Relaxed structures from a DFT study of Sb on Ga's site at the intrinsic stacking fault on (111) in GaN (F-43m)

They can include metastable forms and reference structures, such as a clean host or a free molecule. Learned potentials proposed many of the starting structures, and made any amorphous part.

A guest at one site (Ga95N96Sb), relaxed in r2SCAN:
192
Lattice="9.543 -5.5097 0 0 11.0193 0 0 0 20.7713" pbc="T T T"
Ga 4.798 -2.751 0.007
Ga 7.974 -2.743 0.006
Ga 0.02 0.011 0.032
Ga 6.392 0.005 0.008
Ga 4.789 2.765 0.007
Ga 7.971 2.768 0.007
Ga 0.016 5.531 0.007
Ga 3.2 5.534 0.008
Ga 6.382 5.519 0.007
Ga 1.611 8.277 0.006
Ga 3.263 -0.009 0.089
Ga 1.624 2.83 0.089
N 4.794 -2.75 1.956
N 7.972 -2.746 1.956
N 0.006 0.004 1.982
N 3.225 -0.012 2.022
N 6.383 0.004 1.958
N 1.603 2.799 2.022
N 4.781 2.76 1.955
N 7.962 2.764 1.956
N 0.016 5.527 1.956
N 3.195 5.526 1.958
N 6.375 5.513 1.956
N 1.608 8.277 1.956
Ga 6.383 -3.67 2.602
Ga 1.606 -0.91 2.617
Ga 4.81 -0.925 2.635
Ga 7.974 -0.911 2.604
Ga 0.015 1.846 2.617
Ga 3.194 1.844 2.619
Ga 6.373 1.842 2.601
Ga 1.604 4.628 2.635
Ga 4.782 4.599 2.601
Ga 7.961 4.596 2.614
Ga 0.013 7.363 2.602
Ga 3.198 7.361 2.604
N 6.369 1.84 4.55
N 4.778 4.596 4.55
N 6.374 -3.67 4.551
N 1.598 -0.914 4.564
N 4.793 -0.919 4.575
N 7.966 -0.914 4.553
N 0.008 1.841 4.564
N 3.192 1.843 4.566
N 1.6 4.611 4.575
N 7.957 4.594 4.56
N 0.009 7.355 4.551
N 3.192 7.356 4.553
Ga 7.96 -4.589 5.203
Ga 3.192 -1.83 5.204
Ga 6.381 -1.837 5.207
Ga 1.599 0.923 5.205
Ga 4.782 0.922 5.203
Ga 7.961 0.924 5.194
Ga 0.011 3.679 5.204
Ga 3.189 3.68 5.203
Ga 6.366 3.676 5.198
Ga 1.599 6.444 5.207
Ga 4.781 6.433 5.194
Ga 0.006 9.189 5.203
N 7.954 -4.591 7.15
N 3.183 -1.835 7.15
N 4.775 0.92 7.149
N 7.955 0.921 7.142
N 0.003 3.674 7.15
N 3.185 3.675 7.149
N 6.363 3.674 7.146
N 4.775 6.429 7.142
N 0 9.184 7.15
N 6.369 -1.837 7.152
N 1.593 0.92 7.151
N 1.593 6.434 7.152
Ga 4.774 -2.756 7.79
Ga 7.956 -2.756 7.796
Ga 0.001 0.001 7.793
Ga 3.184 0.002 7.794
Ga 6.366 0.002 7.791
Ga 1.594 2.757 7.794
Ga 4.774 2.756 7.794
Ga 7.952 2.755 7.793
Ga 0 5.512 7.79
Ga 3.184 5.512 7.791
Ga 6.362 5.509 7.793
Ga 1.591 8.268 7.796
N 7.946 -2.758 9.741
N 3.179 -0.002 9.739
N 6.359 0.001 9.734
N 9.536 -0.003 9.733
N 1.588 2.754 9.739
N 4.769 2.754 9.738
N 7.945 2.752 9.739
N 3.18 5.507 9.734
N 6.356 5.505 9.739
N 9.538 5.507 9.738
N 1.585 8.261 9.741
N 4.765 8.259 9.733
Ga 6.351 -1.836 10.372
Ga 9.538 -1.838 10.377
Ga 1.586 0.916 10.378
Ga 4.769 0.918 10.379
Ga 7.948 0.916 10.384
Ga 3.18 3.671 10.379
Ga 6.356 3.67 10.39
Ga 9.535 3.67 10.38
Ga 1.586 6.418 10.372
Ga 4.767 6.426 10.384
Ga 7.945 6.423 10.38
Ga 3.177 9.179 10.377
N 6.335 -1.832 12.313
N 9.53 -1.845 12.322
N 1.58 0.913 12.323
N 4.764 0.918 12.324
N 7.944 0.912 12.331
N 3.177 3.667 12.324
N 6.349 3.666 12.34
N 9.529 3.665 12.325
N 1.581 6.403 12.313
N 4.762 6.424 12.331
N 7.938 6.42 12.325
N 3.167 9.176 12.322
Ga 7.922 -2.752 12.94
Ga 1.577 8.237 12.94
Ga 3.176 -0.004 12.954
Ga 6.35 -0.002 12.972
Ga 9.533 -0.012 12.972
Ga 4.757 2.747 12.982
Ga 7.942 2.747 12.978
Ga 1.584 2.753 12.954
Ga 3.173 5.501 12.972
Ga 6.35 5.504 12.978
Ga 9.531 5.503 12.961
Ga 4.756 8.261 12.972
N 7.894 -2.742 14.872
N 3.175 -0.009 14.902
N 6.343 0.001 14.92
N 9.527 -0.017 14.923
N 4.74 2.737 14.94
N 7.936 2.746 14.929
N 1.58 2.754 14.902
N 3.172 5.493 14.92
N 6.346 5.5 14.929
N 9.537 5.506 14.916
N 1.572 8.208 14.872
N 4.749 8.259 14.923
Ga 9.495 -3.638 15.479
Ga 1.597 10.042 15.479
Ga 4.76 -0.925 15.568
Ga 7.929 -0.922 15.567
Ga 3.141 1.814 15.565
Ga 6.342 1.831 15.578
Ga 9.527 1.819 15.569
Ga 1.579 4.585 15.568
Ga 4.756 4.577 15.578
Ga 7.943 4.586 15.57
Ga 3.166 7.328 15.567
Ga 6.339 7.341 15.569
N 9.382 -3.48 17.378
N 1.677 9.865 17.378
N 4.781 -0.925 17.521
N 7.911 -0.873 17.519
N 6.321 1.841 17.529
N 9.524 1.819 17.522
N 1.589 4.603 17.521
N 4.755 4.554 17.529
N 7.948 4.589 17.517
N 3.2 7.288 17.519
N 6.337 7.338 17.522
N 3.093 1.786 17.559
Ga 7.938 -4.581 18.166
Ga 6.367 -1.842 18.173
Ga 9.509 -1.744 18.163
Ga 4.755 0.894 18.193
Ga 7.922 0.939 18.177
Ga 3.152 3.67 18.193
Ga 6.358 3.671 18.176
Ga 1.588 6.434 18.173
Ga 4.774 6.391 18.177
Ga 3.245 9.107 18.163
Ga 0.002 9.165 18.166
Sb 1.347 0.778 18.278
N 7.97 -4.575 20.129
N 3.206 -1.825 20.124
N 6.382 -1.829 20.124
N 4.803 0.924 20.136
N 7.968 0.933 20.127
N 0.023 3.689 20.123
N 3.201 3.698 20.136
N 6.379 3.683 20.127
N 1.607 6.442 20.124
N 4.792 6.434 20.127
N 0.023 9.189 20.129
N 1.699 0.981 20.412

A guest at one site (Ga95N96Sb), relaxed in r2SCAN:
192
Lattice="9.543 -5.5097 0 0 11.0193 0 0 0 20.7713" pbc="T T T"
Ga 7.956 -2.777 0.004
Ga 6.375 -0.023 0.005
Ga 1.594 2.734 0.03
Ga 4.774 2.732 0.004
Ga 7.945 2.728 0.006
Ga 0.005 5.489 0.006
Ga 3.182 5.489 0.006
Ga 6.355 5.487 0.005
Ga 1.594 8.246 0.006
Ga 4.786 8.237 0.006
Ga 3.233 -0.065 0.087
Ga 9.497 5.445 0.087
N 7.958 -2.775 1.954
N 3.216 -0.031 2.021
N 6.373 -0.021 1.955
N 1.594 2.749 1.981
N 4.772 2.735 1.954
N 7.948 2.736 1.956
N 0.007 5.498 1.955
N 3.181 5.498 1.955
N 6.358 5.489 1.955
N 9.514 5.479 2.021
N 4.782 8.246 1.956
N 1.594 8.255 1.954
Ga 4.8 -0.947 2.633
Ga 7.964 -0.936 2.6
Ga 0.002 1.82 2.616
Ga 3.185 1.82 2.616
Ga 6.361 1.815 2.603
Ga 1.594 4.583 2.612
Ga 4.767 4.573 2.6
Ga 7.931 4.563 2.633
Ga 0.002 7.335 2.6
Ga 3.186 7.335 2.6
Ga 6.37 7.325 2.603
Ga 1.594 10.088 2.617
N 7.959 -0.929 4.549
N 4.771 4.581 4.549
N 0.003 7.339 4.548
N 3.185 7.339 4.548
N 4.787 -0.935 4.574
N 0.003 1.829 4.563
N 3.185 1.829 4.563
N 6.363 1.824 4.551
N 1.594 4.588 4.559
N 7.944 4.575 4.574
N 6.368 7.334 4.551
N 1.594 10.09 4.564
Ga 6.375 -1.851 5.205
Ga 1.594 0.91 5.203
Ga 4.775 0.907 5.202
Ga 7.956 0.909 5.193
Ga 0.006 3.667 5.201
Ga 3.182 3.667 5.201
Ga 6.355 3.659 5.205
Ga 1.594 6.424 5.197
Ga 4.774 6.419 5.193
Ga 7.956 6.417 5.202
Ga 0.001 9.174 5.202
Ga 3.186 9.174 5.202
N 7.956 -4.593 7.148
N 3.185 -1.839 7.148
N 6.369 -1.84 7.15
N 1.594 0.917 7.15
N 4.775 0.917 7.148
N 7.957 0.916 7.14
N 0.004 3.674 7.148
N 3.184 3.674 7.148
N 6.361 3.669 7.15
N 1.594 6.429 7.144
N 4.774 6.426 7.14
N 0.003 9.18 7.148
Ga 4.775 -2.758 7.789
Ga 7.959 -2.756 7.795
Ga 0.003 -0.002 7.792
Ga 3.185 -0.002 7.792
Ga 6.367 0 7.788
Ga 1.594 2.755 7.792
Ga 4.772 2.754 7.795
Ga 7.955 2.752 7.789
Ga 0.004 5.512 7.792
Ga 3.183 5.512 7.792
Ga 6.364 5.51 7.788
Ga 1.594 8.263 7.793
N 4.773 -2.751 9.733
N 7.956 -2.746 9.739
N 0.003 0.004 9.737
N 3.185 0.004 9.737
N 6.367 0.009 9.732
N 1.594 2.762 9.736
N 4.775 2.763 9.739
N 7.958 2.758 9.733
N 0.005 5.519 9.738
N 3.183 5.519 9.738
N 6.364 5.519 9.732
N 1.594 8.269 9.737
Ga 7.955 -4.585 10.376
Ga 3.183 -1.833 10.378
Ga 6.359 -1.826 10.371
Ga 1.594 0.925 10.376
Ga 4.776 0.925 10.376
Ga 7.956 0.925 10.382
Ga 0.004 3.683 10.378
Ga 3.183 3.683 10.378
Ga 6.372 3.683 10.371
Ga 1.594 6.436 10.388
Ga 4.775 6.434 10.382
Ga 0.004 9.186 10.378
N 7.956 -4.575 12.32
N 3.181 -1.829 12.323
N 6.348 -1.814 12.312
N 1.594 0.931 12.322
N 4.774 0.935 12.32
N 7.955 0.93 12.33
N 0.003 3.691 12.323
N 3.185 3.691 12.323
N 6.383 3.695 12.312
N 1.594 6.444 12.338
N 4.776 6.44 12.33
N 0.006 9.191 12.323
Ga 7.938 -2.728 12.938
Ga 4.793 2.782 12.938
Ga 4.771 -2.742 12.97
Ga 0.002 0.008 12.953
Ga 3.185 0.008 12.953
Ga 6.36 0.016 12.971
Ga 1.594 2.77 12.96
Ga 7.96 2.768 12.97
Ga 0.002 5.524 12.977
Ga 3.186 5.524 12.977
Ga 6.37 5.526 12.971
Ga 1.594 8.282 12.98
N 9.541 -5.499 14.9
N 4.765 -2.737 14.918
N 7.916 -2.71 14.87
N 3.189 0.011 14.9
N 6.359 0.024 14.921
N 1.594 2.763 14.914
N 4.815 2.8 14.87
N 7.966 2.772 14.918
N 0.004 5.53 14.928
N 3.184 5.53 14.928
N 6.372 5.533 14.921
N 1.594 8.302 14.939
Ga 9.492 -3.648 15.477
Ga 3.239 1.862 15.477
Ga 6.357 -3.65 15.565
Ga 1.594 -0.871 15.563
Ga 4.775 -0.903 15.567
Ga 7.949 -0.894 15.567
Ga 6.374 1.86 15.565
Ga 1.594 4.604 15.568
Ga 4.782 4.615 15.567
Ga 7.956 4.606 15.567
Ga 0.008 7.368 15.576
Ga 3.179 7.368 15.576
N 9.299 -3.629 17.377
N 3.432 1.881 17.377
N 4.785 -0.921 17.519
N 7.95 -0.891 17.521
N 6.425 1.851 17.517
N 1.594 4.598 17.515
N 4.781 4.619 17.521
N 7.946 4.588 17.519
N 0.027 7.381 17.527
N 3.161 7.381 17.527
N 6.306 7.361 17.517
N 1.594 -0.815 17.557
Ga 3.197 -1.808 18.192
Ga 6.372 -1.836 18.171
Ga 9.53 -1.827 18.164
Ga 4.872 0.902 18.161
Ga 7.99 0.936 18.175
Ga 3.2 3.682 18.164
Ga 6.359 3.673 18.171
Ga 9.534 3.701 18.192
Ga 1.594 6.435 18.174
Ga 4.741 6.446 18.175
Ga 7.859 6.412 18.161
Sb 1.594 1.201 18.277
N 6.369 -1.856 20.123
N 9.541 -1.858 20.128
N 4.777 0.892 20.122
N 7.96 0.899 20.126
N 9.535 3.645 20.135
N 3.19 3.651 20.128
N 6.361 3.653 20.123
N 1.594 6.41 20.125
N 4.77 6.409 20.126
N 7.953 6.402 20.122
N 3.195 9.155 20.135
N 1.594 0.794 20.411

A guest at one site (Ga95N96Sb), relaxed in r2SCAN:
192
Lattice="9.543 -5.5097 0 0 11.0193 0 0 0 20.7713" pbc="T T T"
Ga 4.753 -2.743 0.008
Ga 7.935 -2.746 0.008
Ga 3.161 0.01 0.033
Ga 6.342 0.008 0.008
Ga 9.524 0.023 0.009
Ga 4.75 2.765 0.007
Ga 7.926 2.757 0.008
Ga 3.165 5.529 0.008
Ga 6.332 5.513 0.009
Ga 1.57 8.276 0.007
Ga 1.557 2.829 0.09
Ga 9.461 5.499 0.089
N 7.943 -2.751 1.956
N 4.762 -2.747 1.957
N 3.175 0.002 1.983
N 6.349 0.003 1.957
N 9.529 0.015 1.959
N 1.578 2.798 2.023
N 4.752 2.762 1.957
N 7.93 2.758 1.957
N 3.165 5.526 1.957
N 6.341 5.512 1.959
N 9.499 5.497 2.023
N 1.573 8.276 1.957
Ga 9.53 -3.667 2.62
Ga 4.763 -0.915 2.615
Ga 7.942 -0.912 2.602
Ga 3.166 1.845 2.618
Ga 6.341 1.838 2.602
Ga 9.526 1.85 2.605
Ga 1.577 4.626 2.635
Ga 4.75 4.598 2.605
Ga 7.914 4.584 2.635
Ga 3.168 7.361 2.602
Ga 6.35 7.35 2.602
Ga 1.575 10.108 2.618
N 9.532 -3.668 4.567
N 4.767 -0.917 4.561
N 7.946 -0.915 4.551
N 3.173 1.84 4.565
N 6.35 1.838 4.552
N 9.532 1.845 4.554
N 1.581 4.609 4.576
N 4.758 4.595 4.554
N 7.931 4.589 4.576
N 6.354 7.349 4.551
N 3.172 7.354 4.552
N 1.582 10.104 4.565
Ga 3.175 -1.832 5.204
Ga 6.358 -1.835 5.199
Ga 9.535 -1.831 5.204
Ga 1.582 0.922 5.206
Ga 4.763 0.919 5.204
Ga 7.943 0.922 5.195
Ga 3.17 3.678 5.205
Ga 6.343 3.671 5.208
Ga 9.532 3.678 5.205
Ga 1.582 6.443 5.208
Ga 4.763 6.432 5.195
Ga 7.942 6.43 5.204
N 6.361 -1.837 7.146
N 7.949 0.918 7.143
N 4.769 6.429 7.143
N 3.18 -1.837 7.151
N 9.539 -1.836 7.15
N 1.588 0.919 7.152
N 4.77 0.917 7.151
N 3.178 3.673 7.151
N 6.355 3.671 7.152
N 9.541 3.673 7.151
N 1.588 6.433 7.152
N 7.949 6.429 7.15
Ga 4.772 -2.755 7.794
Ga 7.95 -2.755 7.795
Ga 3.18 -0.001 7.794
Ga 6.362 -0.002 7.794
Ga 9.54 0.001 7.791
Ga 1.587 2.756 7.795
Ga 4.768 2.752 7.797
Ga 7.95 2.753 7.791
Ga 3.181 5.511 7.791
Ga 6.358 5.51 7.791
Ga 9.54 5.51 7.795
Ga 1.59 8.267 7.797
N 4.779 -2.759 9.74
N 7.955 -2.757 9.739
N 3.186 -0.004 9.739
N 6.368 -0.006 9.74
N 7.959 2.748 9.734
N 1.593 2.752 9.74
N 4.778 2.75 9.742
N 0.001 5.505 9.735
N 3.188 5.506 9.734
N 6.365 5.509 9.735
N 1.596 8.26 9.742
N 0.002 11.016 9.74
Ga 7.955 -4.593 10.38
Ga 3.189 -1.841 10.381
Ga 6.368 -1.841 10.391
Ga 1.595 0.914 10.379
Ga 4.779 0.912 10.381
Ga 7.957 0.915 10.385
Ga 0.001 3.67 10.38
Ga 3.186 3.67 10.378
Ga 6.373 3.673 10.373
Ga 1.595 6.417 10.373
Ga 4.776 6.424 10.385
Ga 0.004 9.178 10.378
N 7.96 -4.593 12.325
N 6.375 -1.845 12.341
N 1.6 0.911 12.324
N 4.786 0.909 12.326
N 7.962 0.913 12.332
N 0.004 3.666 12.325
N 3.194 3.664 12.323
N 6.389 3.676 12.314
N 1.6 6.401 12.314
N 4.78 6.42 12.332
N 0.014 9.174 12.323
N 3.195 9.173 12.326
Ga 4.802 2.756 12.941
Ga 1.604 8.235 12.941
Ga 7.966 -2.764 12.983
Ga 3.193 -0.008 12.962
Ga 6.374 -0.007 12.979
Ga 1.597 2.751 12.956
Ga 7.968 2.75 12.973
Ga 0.008 5.499 12.973
Ga 3.191 5.497 12.973
Ga 6.374 5.506 12.973
Ga 4.782 8.255 12.979
Ga 0.005 11.014 12.955
N 4.788 -2.765 14.93
N 7.984 -2.774 14.941
N 3.187 -0.005 14.917
N 6.378 -0.011 14.93
N 7.975 2.748 14.924
N 1.601 2.753 14.903
N 4.829 2.766 14.873
N 0.009 5.492 14.921
N 3.197 5.491 14.924
N 6.381 5.509 14.921
N 1.608 8.207 14.873
N 0.006 11.009 14.903
Ga 3.229 1.871 15.48
Ga 1.584 10.04 15.48
Ga 6.383 -3.68 15.579
Ga 4.781 -0.925 15.571
Ga 7.968 -0.934 15.579
Ga 0.04 1.812 15.566
Ga 6.385 1.83 15.57
Ga 1.602 4.584 15.569
Ga 4.795 4.586 15.568
Ga 7.964 4.583 15.569
Ga 0.015 7.327 15.568
Ga 3.197 7.327 15.57
N 3.342 2.028 17.379
N 1.504 9.864 17.379
N 6.403 -3.67 17.53
N 7.97 -0.957 17.53
N 4.776 -0.922 17.518
N 6.387 1.827 17.523
N 9.524 1.777 17.52
N 1.592 4.601 17.522
N 4.813 4.635 17.52
N 7.944 4.583 17.522
N 3.201 7.327 17.523
N 0.088 1.784 17.559
Ga 6.366 -1.84 18.177
Ga 4.786 0.927 18.166
Ga 7.95 0.88 18.178
Ga 9.479 3.596 18.164
Ga 0.029 3.669 18.194
Ga 6.358 3.667 18.174
Ga 3.215 3.765 18.164
Ga 1.593 6.433 18.174
Ga 4.803 6.448 18.178
Ga 7.97 6.403 18.194
Ga 3.18 9.163 18.166
Sb 1.835 0.776 18.279
N 6.345 -1.828 20.127
N 9.523 -1.813 20.137
N 4.754 0.934 20.13
N 7.932 0.923 20.128
N 3.158 3.688 20.124
N 6.342 3.679 20.125
N 9.518 3.683 20.124
N 1.574 6.441 20.125
N 4.756 6.441 20.128
N 7.921 6.432 20.137
N 3.158 9.188 20.13
N 1.482 0.98 20.413

A guest at one site (Ga95N96Sb), relaxed in r2SCAN:
192
Lattice="9.543 -5.5097 0 0 11.0193 0 0 0 20.7713" pbc="T T T"
Ga 4.784 -2.761 0.02
Ga 7.953 -2.754 0.007
Ga 6.374 -0.007 0.02
Ga 7.944 2.749 0.02
Ga 4.776 2.755 0.007
Ga 0.003 5.521 0.02
Ga 3.182 5.521 0.02
Ga 6.354 5.502 0.02
Ga 1.593 8.262 0.007
N 0.009 0.003 1.926
N 3.176 0.003 1.926
N 1.593 2.746 1.926
N 4.775 -2.756 1.964
N 7.954 -2.755 1.955
N 6.365 -0.002 1.964
N 4.775 2.755 1.955
N 7.953 2.754 1.964
N 0.002 5.51 1.964
N 3.183 5.51 1.964
N 6.363 5.508 1.964
N 1.593 8.263 1.955
Ga 6.365 -3.674 2.608
Ga 1.593 -0.918 2.59
Ga 4.768 -0.916 2.597
Ga 7.955 -0.92 2.608
Ga 0.003 1.835 2.59
Ga 3.182 1.835 2.59
Ga 6.363 1.836 2.608
Ga 1.593 4.585 2.597
Ga 4.773 4.589 2.608
Ga 7.96 4.594 2.597
Ga 0.003 7.347 2.608
Ga 3.182 7.347 2.608
N 1.593 -0.917 4.54
N 4.769 -0.916 4.545
N 0.003 1.835 4.54
N 3.182 1.835 4.54
N 1.593 4.585 4.545
N 7.959 4.593 4.545
N 6.364 -3.673 4.554
N 7.954 -0.919 4.554
N 6.364 1.837 4.554
N 4.774 4.59 4.554
N 0.003 7.345 4.554
N 3.182 7.345 4.554
Ga 7.957 -4.591 5.195
Ga 3.181 -1.836 5.195
Ga 6.361 -1.835 5.197
Ga 1.593 0.918 5.191
Ga 4.772 0.919 5.195
Ga 7.955 0.918 5.199
Ga 0.002 3.67 5.195
Ga 3.183 3.67 5.195
Ga 6.368 3.674 5.197
Ga 1.593 6.423 5.197
Ga 4.774 6.427 5.199
Ga 0.004 9.183 5.195
N 7.956 -4.591 7.143
N 3.182 -1.836 7.143
N 6.362 -1.836 7.144
N 1.593 0.918 7.139
N 4.772 0.918 7.143
N 7.955 0.918 7.145
N 0.002 3.671 7.143
N 3.183 3.671 7.143
N 6.366 3.674 7.144
N 1.593 6.425 7.144
N 4.774 6.427 7.145
N 0.003 9.183 7.143
Ga 4.772 -2.755 7.793
Ga 7.953 -2.755 7.792
Ga 0.003 0 7.793
Ga 3.182 0 7.793
Ga 6.363 0.001 7.793
Ga 1.593 2.753 7.793
Ga 4.775 2.755 7.792
Ga 7.956 2.754 7.793
Ga 0.002 5.508 7.793
Ga 3.184 5.508 7.793
Ga 6.365 5.51 7.793
Ga 1.593 8.262 7.792
N 4.772 -2.756 9.738
N 7.953 -2.755 9.738
N 0.003 0 9.738
N 3.182 0 9.738
N 6.364 0.001 9.738
N 1.593 2.753 9.738
N 4.775 2.755 9.738
N 7.956 2.754 9.738
N 0.001 5.508 9.738
N 3.184 5.508 9.738
N 6.365 5.51 9.738
N 1.593 8.262 9.738
Ga 7.955 -4.591 10.385
Ga 3.182 -1.837 10.385
Ga 6.362 -1.836 10.384
Ga 1.593 0.918 10.39
Ga 4.773 0.918 10.385
Ga 7.955 0.918 10.387
Ga 0.002 3.672 10.385
Ga 3.183 3.672 10.385
Ga 6.367 3.674 10.384
Ga 1.593 6.424 10.384
Ga 4.774 6.427 10.387
Ga 0.003 9.182 10.385
N 7.956 -4.59 12.33
N 3.181 -1.837 12.33
N 6.358 -1.834 12.328
N 1.593 0.918 12.338
N 4.773 0.919 12.33
N 7.955 0.918 12.335
N 0.001 3.671 12.33
N 3.184 3.671 12.33
N 6.37 3.676 12.328
N 1.593 6.42 12.328
N 4.774 6.427 12.335
N 0.004 9.182 12.33
Ga 4.77 -2.753 12.978
Ga 7.948 -2.752 12.969
Ga 3.185 -0.002 12.981
Ga 6.361 0.001 12.978
Ga 1.593 2.756 12.981
Ga 4.78 2.758 12.969
Ga 7.958 2.756 12.978
Ga 0.002 5.505 12.978
Ga 3.183 5.505 12.978
Ga 6.368 5.511 12.978
Ga 1.593 8.257 12.969
Ga 0 11.018 12.981
N 4.767 -2.753 14.928
N 7.938 -2.746 14.911
N 3.19 -0.004 14.933
N 6.359 0.004 14.928
N 1.593 2.762 14.933
N 4.79 2.764 14.911
N 7.962 2.757 14.928
N 0.001 5.502 14.928
N 3.185 5.502 14.928
N 6.37 5.514 14.928
N 9.539 5.505 14.933
N 1.593 8.245 14.911
Ga 6.356 -3.669 15.573
Ga 9.524 -3.662 15.57
Ga 4.774 -0.919 15.581
Ga 7.946 -0.914 15.573
Ga 3.204 1.848 15.57
Ga 6.372 1.841 15.573
Ga 1.593 4.591 15.581
Ga 4.782 4.595 15.573
Ga 7.954 4.59 15.581
Ga 0.002 7.336 15.573
Ga 3.183 7.336 15.573
Ga 1.593 10.076 15.57
N 9.295 -3.529 17.539
N 4.765 -0.914 17.539
N 7.913 -0.882 17.521
N 9.534 1.782 17.521
N 6.416 1.854 17.521
N 3.433 1.98 17.539
N 1.593 4.58 17.539
N 4.815 4.627 17.521
N 7.964 4.596 17.539
N 3.194 7.291 17.521
N 6.312 7.363 17.521
N 1.593 9.811 17.539
Sb 1.592 0.918 17.865
Ga 6.36 -1.835 18.176
Ga 9.493 -1.756 18.198
Ga 4.87 0.922 18.198
Ga 7.955 0.918 18.183
Ga 9.501 3.587 18.198
Ga 6.368 3.675 18.176
Ga 3.235 3.753 18.198
Ga 1.593 6.423 18.176
Ga 4.774 6.427 18.183
Ga 7.859 6.432 18.198
Ga 3.227 9.096 18.198
N 1.593 0.918 20.022
N 6.366 -1.838 20.131
N 9.539 -1.821 20.141
N 4.791 0.915 20.141
N 7.955 0.918 20.137
N 3.19 3.689 20.141
N 6.363 3.672 20.131
N 9.534 3.659 20.141
N 1.593 6.429 20.131
N 4.774 6.427 20.137
N 7.937 6.425 20.141
N 3.194 9.168 20.141
Ga 3.196 -0.008 20.744
Ga 1.593 2.77 20.744
Ga 9.532 5.501 20.744
